Relaxed structures: Na2HgBr4

One point defect at a time was put into Na2HgBr4: Hg-on-Na antisite; Br vacancy (4-fold site); Hg interstitial. The perfect cell has 28 atoms. Its lattice was held, and the atoms relaxed.

Na2HgBr4 (Cmmm), relaxed in r2SCAN+D3(BJ)-ATM (our DFT code):
{"group": "Cmmm", "cell": {"a": 8.311, "b": 11.744, "c": 4.116}, "sites": [["Br", "4g", 0.2371, 0.5, 0], ["Br", "4j", 0, 0.2588, 0.5], ["Hg", "2c", 0, 0.5, 0.5], ["Na", "4e", 0.25, 0.25, 0]]}

Na2HgBr4 (Cmmm), relaxed in LDA (CP2K):
{"group": "Cmmm", "cell": {"a": 8.159, "b": 11.566, "c": 4.054}, "sites": [["Br", "4g", 0.2384, 0.5, 0], ["Br", "4j", 0, 0.2566, 0.5], ["Hg", "2c", 0, 0.5, 0.5], ["Na", "4e", 0.25, 0.25, 0]]}

A neutral Hg-on-Na antisite in Na2HgBr4 (Cmmm), 28-atom cell, spin-polarized, relaxed in r2SCAN (our DFT code):
{"group": "C2/m", "cell": {"a": 14.552, "b": 16.571, "c": 8.428, "beta": 125.39}, "sites": [["Br", "4i", 0.2435, 0.5, 0.7198], ["Br", "4i", 0.2499, 0, 0.7376], ["Br", "8j", 0.0099, 0.3755, 0.2566], ["Br", "8j", 0.0129, 0.1295, 0.2735], ["Br", "8j", 0.2489, 0.2474, 0.2646], ["Hg", "2a", 0, 0, 0], ["Hg", "8j", 0.2489, 0.3743, 0.4923], ["Na", "2b", 0, 0.5, 0], ["Na", "2c", 0, 0, 0.5], ["Na", "2d", 0, 0.5, 0.5], ["Na", "4g", 0, 0.2482, 0], ["Na", "4h", 0, 0.2561, 0.5]]}

A neutral Hg-on-Na antisite in Na2HgBr4 (Cmmm), 28-atom cell, spin-polarized, relaxed in PBEsol (our DFT code):
{"group": "C2/m", "cell": {"a": 14.529, "b": 16.439, "c": 8.431, "beta": 125.47}, "sites": [["Br", "4i", 0.246, 0, 0.2735], ["Br", "4i", 0.2497, 0, 0.7347], ["Br", "8j", 0.0106, 0.1247, 0.2636], ["Br", "8j", 0.0141, 0.372, 0.2557], ["Br", "8j", 0.2492, 0.2524, 0.73], ["Hg", "2d", 0, 0.5, 0.5], ["Hg", "8j", 0.2483, 0.1256, 0.5053], ["Na", "2a", 0, 0, 0], ["Na", "2b", 0, 0.5, 0], ["Na", "2c", 0, 0, 0.5], ["Na", "4g", 0, 0.2452, 0], ["Na", "4h", 0, 0.2522, 0.5]]}

A neutral Hg-on-Na antisite in Na2HgBr4 (Cmmm), 28-atom cell, spin-polarized, relaxed in r2SCAN+D3(BJ)-ATM (our DFT code):
{"group": "C2/m", "cell": {"a": 14.388, "b": 16.465, "c": 8.311, "beta": 125.29}, "sites": [["Br", "4i", 0.2431, 0, 0.2627], ["Br", "4i", 0.2496, 0.5, 0.2582], ["Br", "8j", 0.0078, 0.1243, 0.2615], ["Br", "8j", 0.0106, 0.3701, 0.2495], ["Br", "8j", 0.249, 0.2528, 0.7372], ["Hg", "2d", 0, 0.5, 0.5], ["Hg", "8j", 0.2491, 0.1258, 0.5057], ["Na", "2a", 0, 0, 0], ["Na", "2b", 0, 0.5, 0], ["Na", "2c", 0, 0, 0.5], ["Na", "4g", 0, 0.2434, 0], ["Na", "4h", 0, 0.2516, 0.5]]}

A neutral Hg-on-Na antisite in Na2HgBr4 (Cmmm), 28-atom cell, spin-polarized, relaxed in LDA (CP2K) (doubtful):
{"group": "C2/m", "cell": {"a": 14.154, "b": 16.217, "c": 8.159, "beta": 125.2}, "sites": [["Br", "4i", 0.2442, 0.5, 0.7213], ["Br", "4i", 0.2496, 0.5, 0.2531], ["Br", "8j", 0.0043, 0.3752, 0.2498], ["Br", "8j", 0.0088, 0.1282, 0.2704], ["Br", "8j", 0.249, 0.2464, 0.2596], ["Hg", "2a", 0, 0, 0], ["Hg", "8j", 0.2476, 0.3742, 0.4873], ["Na", "2b", 0, 0.5, 0], ["Na", "2c", 0, 0, 0.5], ["Na", "2d", 0, 0.5, 0.5], ["Na", "4g", 0, 0.2466, 0], ["Na", "4h", 0, 0.2563, 0.5]]}

A neutral Br vacancy (4-fold site) in Na2HgBr4 (Cmmm), 28-atom cell, relaxed in r2SCAN (our DFT code):
{"group": "Imm2", "cell": {"a": 11.863, "b": 16.571, "c": 8.428}, "sites": [["Br", "2a", 0, 0, 0.2739], ["Br", "2a", 0, 0, 0.7374], ["Br", "2b", 0, 0.5, 0.2609], ["Br", "4d", 0, 0.2348, 0.249], ["Br", "4d", 0, 0.2461, 0.7333], ["Br", "8e", 0.2393, 0.3768, 0.5079], ["Br", "8e", 0.2455, 0.1244, 0.5035], ["Hg", "4d", 0, 0.1241, 0.5061], ["Hg", "4d", 0, 0.364, 0.4683], ["Na", "4c", 0.2416, 0, 0.2549], ["Na", "4c", 0.2497, 0.5, 0.2544], ["Na", "8e", 0.2489, 0.2497, 0.755]]}

A neutral Br vacancy (4-fold site) in Na2HgBr4 (Cmmm), 28-atom cell, relaxed in PBEsol (our DFT code):
{"group": "Imm2", "cell": {"a": 11.832, "b": 16.439, "c": 8.431}, "sites": [["Br", "2a", 0, 0, 0.2809], ["Br", "2b", 0, 0.5, 0.2742], ["Br", "2b", 0, 0.5, 0.7359], ["Br", "4d", 0, 0.2529, 0.727], ["Br", "4d", 0, 0.2687, 0.2453], ["Br", "8e", 0.2382, 0.124, 0.5087], ["Br", "8e", 0.2434, 0.3761, 0.5045], ["Hg", "4d", 0, 0.1418, 0.4627], ["Hg", "4d", 0, 0.3774, 0.505], ["Na", "4c", 0.2422, 0.5, 0.254], ["Na", "4c", 0.2499, 0.5, 0.757], ["Na", "8e", 0.2491, 0.2504, 0.7561]]}

A neutral Br vacancy (4-fold site) in Na2HgBr4 (Cmmm), 28-atom cell, relaxed in r2SCAN+D3(BJ)-ATM (our DFT code):
{"group": "Imm2", "cell": {"a": 11.744, "b": 16.465, "c": 8.311}, "sites": [["Br", "2a", 0, 0, 0.2704], ["Br", "2a", 0, 0, 0.7407], ["Br", "2b", 0, 0.5, 0.2518], ["Br", "4d", 0, 0.2362, 0.2473], ["Br", "4d", 0, 0.2462, 0.7376], ["Br", "8e", 0.2413, 0.377, 0.5077], ["Br", "8e", 0.2478, 0.1246, 0.5034], ["Hg", "4d", 0, 0.1244, 0.5057], ["Hg", "4d", 0, 0.3662, 0.4708], ["Na", "4c", 0.244, 0, 0.2559], ["Na", "4c", 0.2497, 0.5, 0.2539], ["Na", "8e", 0.2491, 0.2495, 0.7551]]}

A neutral Hg interstitial in Na2HgBr4 (Cmmm), 28-atom cell, relaxed in r2SCAN (our DFT code):
{"group": "Immm", "cell": {"a": 8.428, "b": 11.863, "c": 16.571}, "sites": [["Br", "4g", 0, 0.2657, 0], ["Br", "4h", 0, 0.271, 0.5], ["Br", "8l", 0, 0.2523, 0.2527], ["Br", "8m", 0.2253, 0.5, 0.1317], ["Br", "8m", 0.2413, 0.5, 0.373], ["Hg", "2b", 0, 0.5, 0.5], ["Hg", "2c", 0, 0, 0.5], ["Hg", "2d", 0, 0.5, 0], ["Hg", "4j", 0, 0.5, 0.2565], ["Na", "16o", 0.246, 0.248, 0.1284]]}

A neutral Hg interstitial in Na2HgBr4 (Cmmm), 28-atom cell, relaxed in PBEsol (our DFT code):
{"group": "Immm", "cell": {"a": 8.431, "b": 11.832, "c": 16.439}, "sites": [["Br", "4g", 0, 0.266, 0], ["Br", "4h", 0, 0.2686, 0.5], ["Br", "8l", 0, 0.2547, 0.2518], ["Br", "8m", 0.2256, 0.5, 0.1294], ["Br", "8m", 0.2358, 0.5, 0.3733], ["Hg", "2b", 0, 0.5, 0.5], ["Hg", "2c", 0, 0, 0.5], ["Hg", "2d", 0, 0.5, 0], ["Hg", "4j", 0, 0.5, 0.2542], ["Na", "16o", 0.2471, 0.2479, 0.1278]]}

A neutral Hg interstitial in Na2HgBr4 (Cmmm), 28-atom cell, relaxed in r2SCAN+D3(BJ)-ATM (our DFT code):
{"group": "Immm", "cell": {"a": 8.311, "b": 11.744, "c": 16.465}, "sites": [["Br", "4g", 0, 0.2637, 0], ["Br", "4h", 0, 0.2694, 0.5], ["Br", "8l", 0, 0.2499, 0.253], ["Br", "8m", 0.2279, 0.5, 0.1323], ["Br", "8m", 0.2466, 0.5, 0.3734], ["Hg", "2b", 0, 0.5, 0.5], ["Hg", "2c", 0, 0, 0.5], ["Hg", "2d", 0, 0.5, 0], ["Hg", "4j", 0, 0.5, 0.2577], ["Na", "16o", 0.2457, 0.248, 0.1283]]}

A neutral Hg interstitial in Na2HgBr4 (Cmmm), 28-atom cell, relaxed in LDA (CP2K):
{"group": "Immm", "cell": {"a": 8.159, "b": 11.566, "c": 16.217}, "sites": [["Br", "4g", 0, 0.2606, 0], ["Br", "4h", 0, 0.2649, 0.5], ["Br", "8l", 0, 0.2493, 0.2523], ["Br", "8m", 0.2311, 0.5, 0.1307], ["Br", "8m", 0.2481, 0.5, 0.3744], ["Hg", "2b", 0, 0.5, 0.5], ["Hg", "2c", 0, 0, 0.5], ["Hg", "2d", 0, 0.5, 0], ["Hg", "4j", 0, 0.5, 0.2572], ["Na", "16o", 0.247, 0.2482, 0.1274]]}
